Relaxed structures: Ni3Cu on amorphous SiO2

The learned potential PET-MAD made the oxide and the electrode by melting and quenching. DFT then relaxed the atoms toward forces of 0.1 eV/Å.

A periodic stack of oxide and electrode (Cu27Ni82O68Si34), relaxed in r2SCAN:
211
Lattice="10.5 0 0 0 10.5 0 0 0 27.0326" pbc="T T T"
Si 0.049 6.965 0.021
O 0.678 2.666 0.191
Si 10.258 4.021 0.353
O 3.903 8.879 0.464
O 6.632 10.456 0.536
O 0.223 0.09 0.715
O 0.33 5.494 0.651
O 10.089 8.046 1.14
Si 4.954 6.022 1.37
O 9.178 3.831 1.548
O 6.177 7.159 1.468
O 3.466 6.622 1.615
Si 3.286 8.243 1.808
Si 0.304 9.364 1.785
Si 6.804 0.488 2.029
O 5.69 1.696 2.117
O 1.816 8.854 2.067
O 8.316 1.036 2.26
O 5.592 5.226 2.679
O 8.257 5.992 2.862
Si 6.711 6.458 2.877
Si 9.006 4.551 2.997
O 4.158 8.601 3.094
O 6.544 9.805 3.125
O 10.105 9.903 3.158
Si 9.367 0.831 3.501
Si 5.095 1.994 3.582
O 0.057 1.953 3.667
O 10.456 4.578 3.761
O 3.748 2.876 3.876
O 8.058 3.652 3.903
Si 5.498 8.84 3.947
O 4.543 0.546 4.096
O 6.355 7.446 4.107
O 6.253 2.347 4.585
Si 0.196 3.24 4.688
O 8.462 1.052 4.837
Si 7.84 2.582 5.131
Si 3.143 2.669 5.385
O 1.664 3.304 5.399
O 4.935 9.147 5.501
Si 4.442 0.198 5.677
O 9.534 3.155 5.836
O 2.991 1.058 5.929
O 4.291 3.253 6.411
O 7.155 2.891 6.641
O 5.434 0.889 6.74
Si 5.592 2.48 7.187
Cu 10.037 3.766 7.74
Cu 2.078 1.209 7.883
Cu 4.017 7.481 7.951
Ni 8.033 2.502 8.343
Cu 2.414 5.373 8.531
Cu 4.742 5.016 8.588
Cu 1.696 7.674 8.948
Ni 3.008 9.64 8.924
Ni 0.673 9.99 8.875
Ni 10.272 1.638 9.028
Cu 3.378 3.008 8.96
Cu 7.127 4.71 9.032
Ni 8.805 10.126 9.112
Ni 8.49 6.648 9.274
Cu 5.814 2.71 9.416
Cu 0.259 5.775 9.4
Ni 6.032 6.815 9.438
Ni 6.608 0.23 9.641
Ni 1.14 3.487 9.562
Ni 5.024 8.886 9.742
Ni 4.351 0.754 9.867
Ni 10.107 8.224 10.045
Ni 9.224 3.985 10.066
Ni 3.689 6.87 10.148
Ni 1.963 1.229 10.248
Ni 7.448 8.525 10.312
Ni 8.336 1.692 10.387
Ni 2.777 4.713 10.89
Ni 1.703 9.346 10.864
Ni 5.215 4.971 10.95
Ni 10.066 10.45 11.012
Ni 4.117 2.738 11.172
Ni 0.005 2.275 11.339
Ni 7.19 3.7 11.268
Ni 7.38 6.011 11.254
Ni 9.585 6.389 11.401
Ni 1.51 6.916 11.447
Ni 0.49 4.561 11.634
Cu 6.17 1.642 11.657
Ni 5.578 9.844 11.737
Ni 5.722 7.519 11.799
Ni 7.778 10.426 11.807
Ni 3.484 0.498 12.04
Ni 3.552 8.595 11.964
Ni 8.95 8.505 12.191
Ni 2.143 2.823 12.343
Ni 3.791 6.292 12.394
Ni 1.251 0.591 12.579
Ni 8.51 2.195 12.62
Cu 8.871 4.521 12.864
Ni 0.624 8.869 12.946
Ni 4.081 4.124 13.058
Ni 5.965 5.606 13.24
Ni 1.911 5.105 13.305
Ni 9.444 0.212 13.369
Cu 4.71 1.944 13.46
Ni 0.024 6.604 13.523
Ni 8.069 6.761 13.476
Cu 6.602 3.324 13.648
Ni 0.26 2.455 13.687
Ni 6.911 8.907 13.717
Ni 2.282 7.347 13.778
Ni 4.93 10.234 13.94
Ni 7.069 0.88 14.026
Ni 4.646 7.926 14.007
Ni 2.693 9.602 14.06
Cu 2.609 1.53 14.482
Ni 9.174 8.65 14.548
Ni 10.383 4.487 14.786
Cu 0.69 0.18 14.946
Ni 8.744 2.583 14.924
Ni 3.948 5.781 14.851
Cu 7.773 4.87 15.046
Ni 2.124 3.757 15.1
Ni 6.354 6.878 15.155
Ni 4.482 3.446 15.267
Ni 0.842 8.33 15.409
Ni 9.472 6.556 15.607
Ni 8.962 0.22 15.729
Ni 1.505 6.033 15.685
Ni 4.668 1.194 15.836
Ni 3.138 7.831 15.966
Ni 4.99 9.258 16.045
Ni 6.697 2.735 16.055
Cu 0.36 2.316 16.158
Ni 6.752 0.349 16.293
Ni 7.375 8.604 16.279
Ni 5.769 4.981 16.439
Cu 2.582 10.364 16.451
Ni 9.28 4.265 16.816
Ni 2.735 2.298 16.911
Cu 3.438 4.733 17.012
Ni 9.574 8.545 17.013
Cu 7.73 6.213 17.16
Ni 0.164 0.191 17.347
Ni 8.711 1.998 17.314
Ni 5.323 7.237 17.277
Cu 1.123 4.284 17.351
Ni 4.896 2.942 17.594
Ni 1.351 8.643 17.645
Cu 0.049 6.456 17.73
Ni 4.275 0.661 18.027
Cu 2.562 6.635 17.977
Ni 3.709 8.836 18.044
Cu 7.211 3.87 18.099
Cu 8.354 10.275 18.123
Ni 5.992 9.563 18.168
Ni 6.549 1.439 18.273
Cu 7.717 8.011 18.648
O 7.99 4.982 19.735
O 10.384 6.434 20.005
O 0.031 3.694 20.067
Si 9.599 4.998 20.279
O 1.201 1.27 20.964
O 1.232 8.9 21.015
Si 0.655 7.346 21.207
Si 0.318 2.627 21.29
Si 7.473 5.429 21.284
O 7.421 7.056 21.284
O 8.321 9.486 21.361
O 9.318 1.929 21.491
O 1.776 6.258 21.684
O 8.971 4.999 21.839
Si 1.113 10.358 21.826
O 6.144 4.758 21.861
Si 8.796 0.445 22.011
O 9.936 7.549 22.229
Si 8.4 8.049 22.153
O 1.09 3.659 22.381
O 3.587 4.472 22.628
O 7.405 0.769 22.742
Si 2.038 4.997 22.716
O 10.195 10.409 22.661
O 2.183 0.064 23.019
Si 5.137 4.187 23.034
O 5.497 2.602 23.227
O 7.927 7.892 23.682
Si 6.799 1.812 23.797
O 7.996 2.873 24.118
O 1.795 5.783 24.153
O 1.298 8.551 24.283
O 5.459 4.927 24.419
Si 1.758 10.122 24.531
Si 2.02 7.216 24.916
O 3.6 7.56 25.086
O 6.548 0.978 25.157
O 0.721 0.648 25.271
Si 8.112 7.636 25.276
O 3.096 10.138 25.42
O 5.549 9.159 25.497
Si 8.361 3.093 25.68
O 7.033 6.511 25.731
O 9.525 7.038 25.799
O 9.548 4.154 25.92
Si 6.173 5.145 25.852
Si 4.032 8.91 25.899
O 8.034 9.157 25.856
Si 6.734 10.111 26.025
O 8.977 1.684 26.299
O 7.028 3.819 26.284
O 1.51 7.269 26.447
Si 0.043 1.252 26.64
O 5.015 5.286 26.976

A periodic stack of oxide and electrode (Cu27Ni82O68Si34), relaxed in r2SCAN:
211
Lattice="10.5 0 0 0 10.5 0 0 0 24.7477" pbc="T T T"
Si 5.663 4.917 0.315
O 7.994 2.698 0.41
Si 2.869 5.993 0.433
O 2.014 4.609 0.607
O 4.511 9.774 0.666
Si 3.157 0.184 0.834
O 7.071 9.974 0.776
O 4.378 5.682 0.851
Si 9.865 7.195 0.927
O 10.204 5.614 1
O 8.24 7.273 0.963
O 1.925 9.681 1.103
O 10.444 2.92 1.182
Si 0.64 4.383 1.437
O 6.788 5 1.48
O 2.359 7.074 1.497
Si 8.962 2.419 1.677
O 3.211 1.273 2.043
Si 7.433 6.368 2.046
O 8.844 0.843 2.139
O 0.105 8.075 2.091
Si 1.706 8.419 2.087
Si 7.376 0.089 2.248
O 6.372 1.326 2.537
O 6.227 7.213 2.701
O 8.486 3.382 2.88
O 0.867 4.409 3.038
O 8.592 6.126 3.141
O 4.674 3.16 3.307
Si 3.496 1.986 3.48
O 2.455 8.838 3.455
O 7.127 9.523 3.462
Si 5.809 2.073 3.856
Si 6.377 8.152 4.013
O 2.12 2.429 4.21
O 4.564 1.113 4.445
Si 0.93 3.536 4.393
Si 8.451 3.367 4.5
O 4.862 8.289 4.602
Si 8.639 6.311 4.747
O 7.066 2.506 4.804
O 9.992 2.834 4.825
Si 3.207 8.26 4.795
O 2.48 6.797 4.982
O 7.445 7.413 5.044
O 8.254 4.794 5.245
O 10.149 6.679 5.196
O 1.274 4.648 5.519
Si 1.152 6.337 5.882
O 2.827 9.161 6.069
Cu 9.644 10.156 6.778
Ni 1.174 8.664 7.001
Ni 5.596 10.344 7.027
Cu 3.386 2.459 7.35
Ni 1.419 4.246 7.409
Ni 7.676 1.031 7.565
Ni 9.797 2.068 7.619
Ni 5.437 3.923 7.85
Cu 1.228 0.347 7.89
Ni 7.596 9.273 7.863
Ni 3.533 9.38 7.866
Ni 5.566 8.018 8.003
Ni 3.437 5.198 8.192
Cu 1.264 6.601 8.187
Ni 9.812 8.316 8.437
Ni 5.556 1.769 8.47
Ni 7.741 3.066 8.716
Ni 9.873 4.244 8.729
Ni 1.375 2.446 8.791
Cu 7.712 7.078 8.828
Ni 9.532 0.057 9.091
Ni 5.56 5.859 9.129
Ni 3.235 0.843 9.249
Ni 3.565 7.339 9.238
Ni 5.614 10.02 9.269
Ni 1.601 8.87 9.39
Cu 3.597 3.167 9.568
Ni 1.552 4.74 9.717
Ni 9.923 6.434 9.871
Ni 9.818 2.242 9.974
Cu 7.89 5.059 10.045
Cu 7.413 1.034 10.066
Ni 5.858 3.645 10.235
Ni 7.853 9.17 10.197
Ni 5.81 7.829 10.378
Ni 1.038 0.472 10.457
Ni 3.722 9.441 10.503
Ni 3.753 5.333 10.611
Ni 5.126 1.448 10.834
Ni 1.649 6.91 10.77
Ni 10.134 8.622 10.903
Ni 1.567 2.766 11.056
Ni 10.134 4.423 11.128
Cu 7.97 2.991 11.314
Ni 8.034 7.139 11.363
Ni 9.386 0.295 11.482
Ni 5.99 5.654 11.554
Ni 5.929 9.869 11.643
Cu 3 0.945 11.848
Cu 3.841 7.433 11.811
Ni 3.813 3.252 11.936
Ni 1.783 9.078 11.888
Ni 1.825 4.915 12.115
Ni 10.23 6.551 12.302
Cu 10.092 2.35 12.411
Ni 7.347 1.046 12.604
Cu 8.19 5.033 12.559
Ni 8.06 9.202 12.636
Ni 6.061 3.489 12.724
Cu 6.057 7.702 12.855
Cu 3.941 9.561 13.032
Ni 0.979 0.477 13.089
Cu 4.047 5.394 13.084
Cu 5.077 1.321 13.258
Ni 1.888 7.049 13.255
Ni 1.847 2.803 13.378
Ni 10.298 8.731 13.405
Ni 10.398 4.449 13.552
Ni 8.238 2.913 13.837
Ni 8.283 7.142 13.829
Ni 9.273 0.445 13.914
Ni 6.287 5.544 14.004
Cu 6.1 9.776 14.152
Ni 4.045 3.267 14.333
Ni 4.066 7.531 14.327
Ni 2.991 0.958 14.42
Ni 2.002 9.134 14.435
Ni 2.079 4.96 14.521
Ni 10.483 6.559 14.716
Ni 10.422 2.347 14.821
Ni 8.537 5.019 14.988
Ni 6.302 3.346 15.149
Ni 8.214 9.189 15.12
Ni 7.308 1.123 15.163
Ni 6.293 7.599 15.358
Ni 4.348 5.471 15.528
Ni 1.016 0.43 15.628
Ni 4.159 9.641 15.61
Ni 5.088 1.325 15.721
Ni 2.156 7.061 15.7
Ni 2.121 2.864 15.755
Cu 10.456 8.715 15.933
Ni 0.201 4.415 16.006
Ni 8.576 2.928 16.2
Ni 8.5 7.095 16.265
Cu 9.257 0.494 16.404
Ni 6.68 5.384 16.364
Ni 4.243 3.321 16.674
Ni 6.385 9.723 16.716
Cu 4.227 7.586 16.837
Ni 2.209 9.146 16.806
Cu 3.04 0.956 16.9
Ni 2.425 4.981 16.89
Cu 0.346 2.246 17.205
Cu 0.291 6.54 17.162
Cu 6.532 3.294 17.536
Cu 8.792 4.98 17.459
Ni 6.455 7.329 17.653
Cu 4.756 5.358 17.88
O 6.533 10.35 18.705
O 8.476 1.536 19.227
Si 6.164 8.7 19.338
O 0.831 1.759 19.369
O 5.686 6.917 19.478
O 3.5 2.339 19.612
O 6.093 2.449 19.582
Si 6.981 1.06 19.685
O 0.462 5.645 19.922
Si 9.817 1.836 20.055
O 4.718 4.654 20.215
Si 2.123 2.018 20.392
Si 4.772 3.034 20.358
O 5.04 9.291 20.501
O 7.305 8.61 20.626
O 9.69 3.343 20.69
Si 5.51 5.991 20.782
Si 0.421 4.357 20.993
O 9.908 0.641 21.11
O 1.722 3.404 21.142
O 6.831 0.57 21.239
Si 0.736 6.665 21.213
O 2.256 7.154 21.166
O 2.404 0.822 21.433
O 6.911 5.429 21.378
Si 6.304 9.532 21.547
O 10.314 7.929 21.57
O 4.671 2.654 21.935
O 4.686 6.839 21.896
O 0.458 5.399 22.258
Si 3.271 7.467 22.387
Si 9.863 0.406 22.691
O 7.075 2.766 22.714
O 3.122 9.065 22.715
Si 7.57 5.668 22.844
Si 2.341 10.491 22.828
O 8.215 7.117 22.853
Si 9.427 8.136 22.925
O 8.863 9.668 23
O 6.046 9.222 23.124
O 0.776 10.324 23.171
O 9.524 1.866 23.302
Si 5.586 2.491 23.265
O 8.671 4.546 23.315
Si 8.386 2.975 23.616
O 2.82 6.623 23.694
O 6.319 5.723 23.842
O 5.593 1.058 23.932
O 2.909 0.838 24.101
O 10.318 7.796 24.236
O 5.193 3.49 24.473
Si 5.824 10.084 24.497

A periodic stack of oxide and electrode (Cu27Ni82O68Si34), relaxed in r2SCAN:
211
Lattice="10.5 0 0 0 10.5 0 0 0 26.8079" pbc="T T T"
O 7.143 7.368 0.04
O 5.574 5.233 0.293
Si 3.76 8.337 0.385
Si 5.426 3.68 0.708
O 6.935 3.098 0.83
O 9.61 3.774 0.821
Si 0.495 4.642 0.912
O 7.375 9.909 0.913
Si 6.129 6.577 1.006
O 1.808 3.755 1.254
O 4.877 7.563 1.265
O 3.03 9.387 1.356
Si 8.362 3.08 1.614
O 8.744 1.527 1.845
O 2.82 1.465 1.924
O 4.447 3.581 2.005
O 0.254 5.722 2.091
Si 8.106 0.079 2.187
Si 2.913 3.048 2.198
O 6.959 6.168 2.334
Si 2.728 10.463 2.506
O 9.268 9.538 2.584
O 8.064 3.839 3.021
O 1.25 10.186 3.062
O 7.056 0.278 3.401
Si 7.621 5.313 3.543
Si 0.054 6.216 3.615
Si 0.01 9.323 3.587
O 2.576 3.4 3.739
O 0.396 7.78 3.68
O 3.775 10.358 3.734
O 9.003 5.992 4.075
O 4.989 7.464 4.321
O 1.161 5.497 4.554
O 0.235 1.906 4.722
O 6.455 5.207 4.684
Si 2.358 4.484 4.916
Si 6.861 0.303 5.01
O 10.059 9.846 5.055
O 3.78 5.199 5.232
Si 5.154 6.052 5.176
Si 3.985 0.289 5.279
O 5.442 1.037 5.358
O 6.69 9.256 5.517
Si 9.79 0.845 5.584
O 8.182 1.042 5.653
Si 5.35 8.354 5.679
O 2.722 1.137 5.798
Si 1.365 2.009 5.955
O 4.136 9.37 6.112
O 1.816 3.564 6.173
O 5.475 6.953 6.554
O 0.254 1.176 6.918
Ni 8.052 4.672 8.178
Ni 1.923 4.566 8.371
Ni 3.495 8.925 8.502
Ni 8.201 2.269 8.611
Ni 6.134 3.501 8.716
Cu 0.321 6.335 8.701
Cu 10.235 0.385 8.787
Cu 5.801 1.169 8.836
Cu 3.821 2.727 8.934
Ni 4.243 5.029 8.964
Cu 7.232 7.833 8.962
Ni 10.055 4.002 9.148
Ni 4.843 7.271 9.142
Ni 9.57 8.419 9.061
Cu 7.877 10.209 9.245
Cu 1.431 2.542 9.433
Cu 1.382 9.048 9.545
Ni 2.505 6.718 9.57
Cu 3.434 0.444 9.652
Ni 6.426 5.635 9.668
Ni 5.505 9.548 9.842
Ni 8.819 6.065 9.948
Ni 7.902 3.845 10.361
Ni 9.722 2.036 10.518
Ni 2.621 4.513 10.564
Ni 1.266 0.655 10.702
Ni 7.327 1.58 10.692
Ni 0.242 7.435 10.922
Ni 3.536 8.441 10.905
Cu 5.193 3.684 10.954
Ni 0.402 5.107 11.017
Ni 9.748 10.002 10.96
Cu 6.123 7.671 11.143
Ni 8.458 8.063 11.086
Cu 3.091 2.297 11.242
Ni 4.403 6 11.186
Ni 5.191 1.051 11.288
Ni 7.294 9.941 11.764
Ni 0.892 2.943 11.91
Cu 7.016 5.573 12.014
Ni 2.252 6.584 12.07
Ni 1.343 9.03 12.127
Cu 3.047 0.097 12.152
Ni 9.206 3.748 12.355
Ni 9.277 6.259 12.38
Ni 5.139 9.451 12.447
Ni 8.726 1.224 12.545
Ni 6.92 3.047 12.549
Ni 0.448 0.626 12.823
Ni 2.83 4.221 12.883
Ni 4.553 2.484 13.092
Ni 9.597 8.912 13.095
Ni 4.961 7.14 13.182
Ni 7.357 7.912 13.222
Cu 5.157 4.782 13.315
Ni 6.29 0.95 13.428
Cu 0.536 5.032 13.522
Ni 2.271 1.97 13.613
Ni 3.19 8.505 13.666
Ni 0.827 7.479 13.811
Ni 0.036 2.619 14.149
Ni 7.828 4.589 14.13
Ni 4.023 0.376 14.22
Ni 7.936 10.091 14.2
Ni 2.789 6.113 14.356
Ni 8.245 2.144 14.591
Ni 9.079 6.646 14.59
Ni 1.657 10.009 14.555
Ni 5.737 9.138 14.655
Ni 6.511 6.369 14.819
Ni 6.074 3.096 14.851
Ni 9.992 0.417 14.978
Ni 3.795 2.467 15.341
Cu 1.872 3.973 15.266
Ni 9.598 4.35 15.555
Ni 4.489 4.817 15.64
Ni 4.443 7.272 15.555
Ni 10.136 8.626 15.592
Ni 7.731 8.261 15.655
Ni 5.713 0.876 15.832
Ni 0.606 6.179 15.829
Ni 1.653 1.476 15.888
Ni 2.114 7.982 15.912
Ni 3.875 9.59 16.091
Ni 6.93 4.766 16.53
Cu 7.983 0.159 16.55
Ni 9.964 2.233 16.557
Ni 7.519 2.513 16.715
Ni 2.702 5.847 16.862
Cu 8.934 6.342 17.005
Ni 5.259 2.994 17.086
Ni 6.329 7.061 17.14
Ni 5.985 9.337 17.135
Ni 1.892 9.963 17.182
Ni 3.659 1.106 17.367
Ni 0.662 4.284 17.354
Cu 2.958 3.507 17.485
Cu 10.14 10.357 17.496
Ni 0.375 7.914 17.645
Cu 3.951 7.792 17.782
Ni 8.357 8.563 17.798
Ni 8.891 4.011 17.859
Cu 4.901 5.247 18.024
Ni 6.181 1.006 18.134
Ni 1.251 1.778 18.122
Cu 8.678 1.561 18.525
Cu 7.372 5.731 18.758
Cu 6.773 3.374 18.894
Cu 4.459 2.488 19.204
O 0.432 7.601 19.611
O 1.196 2.161 20.225
O 0.69 4.974 20.442
O 2.054 9.922 20.622
Si 0.171 6.452 20.823
Si 0.947 8.711 20.762
Si 0.583 3.472 21.057
Si 1.91 0.978 21.17
O 9.55 3.139 21.344
O 10.075 9.424 21.252
O 9.156 6.39 21.419
O 3.238 1.78 21.717
O 1.134 7.41 21.797
O 6.974 2.961 21.955
O 3.998 7.066 22.06
O 6.803 7.549 22.178
O 8.678 0.797 22.272
Si 8.48 2.379 22.266
O 0.874 0.833 22.428
O 1.436 3.524 22.445
O 3.853 4.449 22.486
Si 10.018 10.439 22.503
Si 8.098 6.663 22.633
Si 2.976 3.092 22.707
Si 5.331 7.632 22.862
O 7.452 5.306 23.199
Si 3.773 5.899 23.232
Si 7.079 3.774 23.406
O 5.065 9.13 23.402
O 8.466 2.975 23.81
O 8.873 7.372 23.854
O 10.029 9.724 23.924
O 5.111 6.466 24.036
O 3.309 2.598 24.204
O 5.822 3.477 24.338
O 2.539 5.873 24.284
O 5.228 0.888 24.715
Si 9.848 8.332 24.707
Si 5.375 9.795 24.843
Si 4.751 2.402 24.911
O 0.77 7.645 24.939
O 6.903 9.435 25.214
Si 1.736 6.519 25.551
O 4.399 9.187 25.973
O 9.219 8.706 26.15
O 0.84 5.402 26.325
O 4.607 2.781 26.458
Si 7.659 8.859 26.52
O 2.74 7.23 26.601

A periodic stack of oxide and electrode (Cu27Ni82O68Si34), relaxed in r2SCAN:
211
Lattice="10.5 0 0 0 10.5 0 0 0 27.6053" pbc="T T T"
O 8.132 8.815 0.682
Si 9.526 7.985 0.759
Si 6.638 9.295 1.016
O 3.001 0.562 1.063
Si 5.585 1.704 1.465
O 10.492 9.044 1.473
O 6.433 0.332 1.612
O 9.73 6.621 1.658
O 6.201 3.142 2.016
O 6.202 8.187 2.087
O 0.868 0.767 2.268
O 1.844 6.479 2.337
O 3.979 4.79 2.385
Si 2.471 1.089 2.545
O 4.292 1.988 2.565
Si 10.43 10.069 2.696
Si 0.299 6.073 2.769
Si 4.863 3.545 2.925
O 0.262 4.461 2.955
Si 3.206 6.05 3.118
O 8.954 0.138 3.174
O 2.042 2.544 3.253
O 4.282 7.222 3.403
Si 5.795 7.778 3.557
O 2.994 10.47 3.647
Si 0.686 3.199 3.896
O 0.525 9.343 4.018
O 9.804 2.383 4.171
O 10.384 6.678 4.219
O 6.776 6.697 4.304
Si 8.873 1.094 4.509
O 5.12 3.811 4.482
O 5.98 9.106 4.484
O 2.695 5.634 4.575
O 7.316 1.47 4.909
Si 3.305 10.441 5.231
O 4.46 1.112 5.352
O 1.233 3.609 5.383
Si 0.392 9.748 5.576
O 9.626 0.272 5.72
Si 10.288 6.809 5.826
Si 5.991 1.378 5.895
Si 2.11 4.875 5.858
Si 7.096 6.514 5.903
O 4.017 9.166 6.009
O 1.826 10.484 5.993
Si 5.109 4.095 6.095
Si 5.647 9.108 6.083
O 8.704 6.432 6.202
O 0.082 8.337 6.322
O 6.19 5.266 6.395
O 0.967 5.878 6.51
O 3.552 4.422 6.587
O 5.785 2.751 6.724
O 6.427 7.817 6.7
O 6.267 10.485 6.75
Cu 2.384 0.304 8.468
Ni 6.549 0.129 8.866
Cu 3.124 4.946 8.993
Cu 8.925 7.164 9.026
Ni 6.492 7.898 9.062
Ni 8.576 1.527 9.196
Ni 0.641 4.657 9.27
Cu 5.504 5.403 9.348
Cu 4.399 9.515 9.358
Ni 0.394 2.346 9.53
Ni 2.071 8.672 9.5
Ni 3.973 7.22 9.569
Ni 9.004 3.782 9.692
Cu 8.54 9.607 9.747
Cu 0.335 0.014 9.801
Ni 2.699 2.089 9.949
Ni 6.756 3.206 10.038
Ni 1.681 6.512 10.152
Ni 7.634 5.583 10.335
Ni 4.879 1.121 10.418
Ni 4.444 3.474 10.387
Ni 10.422 8.269 10.57
Ni 9.904 5.927 10.902
Ni 6.335 9.411 10.894
Ni 2.677 10.412 10.879
Ni 7.156 1.081 11
Ni 2.152 4.116 10.993
Ni 5.859 7.06 11.161
Ni 8.147 7.699 11.257
Cu 9.474 1.446 11.409
Ni 10.437 3.69 11.49
Ni 3.583 6.303 11.644
Ni 5.911 4.851 11.736
Ni 1.271 1.752 11.815
Ni 1.867 8.178 11.88
Ni 4.262 8.622 11.904
Ni 8.06 3.789 12.041
Ni 5.764 2.583 12.281
Cu 8.505 9.859 12.278
Ni 0.459 10.075 12.262
Ni 3.497 1.77 12.4
Ni 3.849 4.173 12.537
Ni 1.429 5.863 12.484
Ni 5.35 0.2 12.67
Ni 10.03 7.47 12.762
Ni 6.556 8.399 13.018
Ni 7.535 6.137 13.082
Ni 2.801 9.985 13.139
Ni 7.866 1.665 13.184
Ni 9.778 5.093 13.205
Ni 1.586 3.646 13.391
Ni 5.068 6.627 13.516
Ni 9.972 2.54 13.643
Ni 2.852 7.612 13.912
Cu 5.728 4.399 14.12
Cu 1.595 1.259 14.239
Ni 8.539 8.438 14.283
Cu 0.746 8.871 14.31
Ni 7.075 10.301 14.282
Cu 9.652 0.194 14.417
Ni 3.07 5.316 14.426
Ni 4.741 8.988 14.42
Ni 3.769 2.995 14.464
Ni 8.043 3.964 14.486
Cu 6.071 2.047 14.625
Ni 4.061 0.775 14.656
Cu 0.807 6.35 14.7
Ni 8.869 6.274 15.09
Ni 10.36 4.183 15.316
Cu 2.622 9.699 15.513
Ni 8.277 1.857 15.653
Ni 1.984 3.378 15.787
Ni 6.582 5.853 15.82
Ni 4.239 6.9 15.815
Ni 6.561 8.248 15.77
Ni 5.782 0.069 16.139
Ni 0.133 1.901 16.06
Ni 9.86 8.19 16.199
Ni 4.499 4.521 16.285
Ni 1.788 7.743 16.306
Ni 8.217 9.989 16.347
Ni 4.608 2.173 16.549
Ni 6.647 3.473 16.469
Ni 2.461 1.226 16.683
Ni 2.362 5.459 16.733
Ni 8.616 4.696 16.774
Ni 0.476 10.127 16.767
Ni 0.033 6.073 16.968
Ni 4.402 8.94 16.96
Ni 8.095 7.101 17.337
Ni 9.274 1.121 17.733
Cu 6.847 1.369 17.735
Ni 0.258 3.672 17.68
Cu 5.635 7.128 17.854
Ni 2.418 9.643 18.029
Ni 4.432 0.491 18.146
Cu 2.801 3.264 18.062
Cu 3.071 7.285 18.231
Ni 6.623 9.394 18.208
Cu 6.772 5.113 18.291
Ni 0.64 8 18.335
Ni 9.155 9.213 18.363
Cu 1.037 1.375 18.542
Cu 8.29 3.165 18.502
Cu 5.365 3.12 18.563
Cu 4.182 5.233 18.554
Cu 9.342 5.449 18.918
Cu 1.432 5.536 18.906
Ni 4.503 8.877 19.293
O 7.852 9.67 19.781
Si 0.483 9.006 20.282
O 0.523 0.208 20.552
O 7.253 7.421 20.952
O 1.875 8.652 21.128
Si 8.131 8.823 21.117
O 4.588 8.136 21.277
O 9.729 8.55 21.304
O 2.866 6.229 21.55
O 5.391 5.586 21.578
Si 5.883 7.131 21.724
O 1.111 2.432 21.808
Si 3.015 7.826 21.82
Si 0.638 0.89 22.01
O 3.392 3.757 22.082
Si 3.956 5.247 22.266
O 7.57 9.43 22.556
Si 1.978 3.375 22.79
O 9.836 0.737 23.036
O 1.601 0.12 23.129
O 1.159 4.719 23.242
O 6.129 7.417 23.304
O 2.985 8.009 23.435
O 4.076 5.66 23.845
Si 6.981 8.681 23.87
Si 0.339 0.091 24.196
O 2.344 2.612 24.165
O 10.11 6.353 24.649
Si 3.364 6.93 24.593
Si 0.861 5.313 24.739
O 0.034 9.113 24.761
O 5.939 9.572 24.751
O 8.143 8.122 24.856
Si 9.679 7.812 25.248
O 2.074 6.248 25.303
O 0.505 1.188 25.402
Si 1.466 2.508 25.518
O 0.702 3.959 25.678
O 4.204 7.771 25.695
Si 4.892 9.226 25.946
O 3.777 10.403 26.161
O 2.505 2.23 26.721
O 9.896 7.653 26.844
Si 3.529 1.097 27.239
O 5.718 9.152 27.328
O 4.979 1.798 27.58
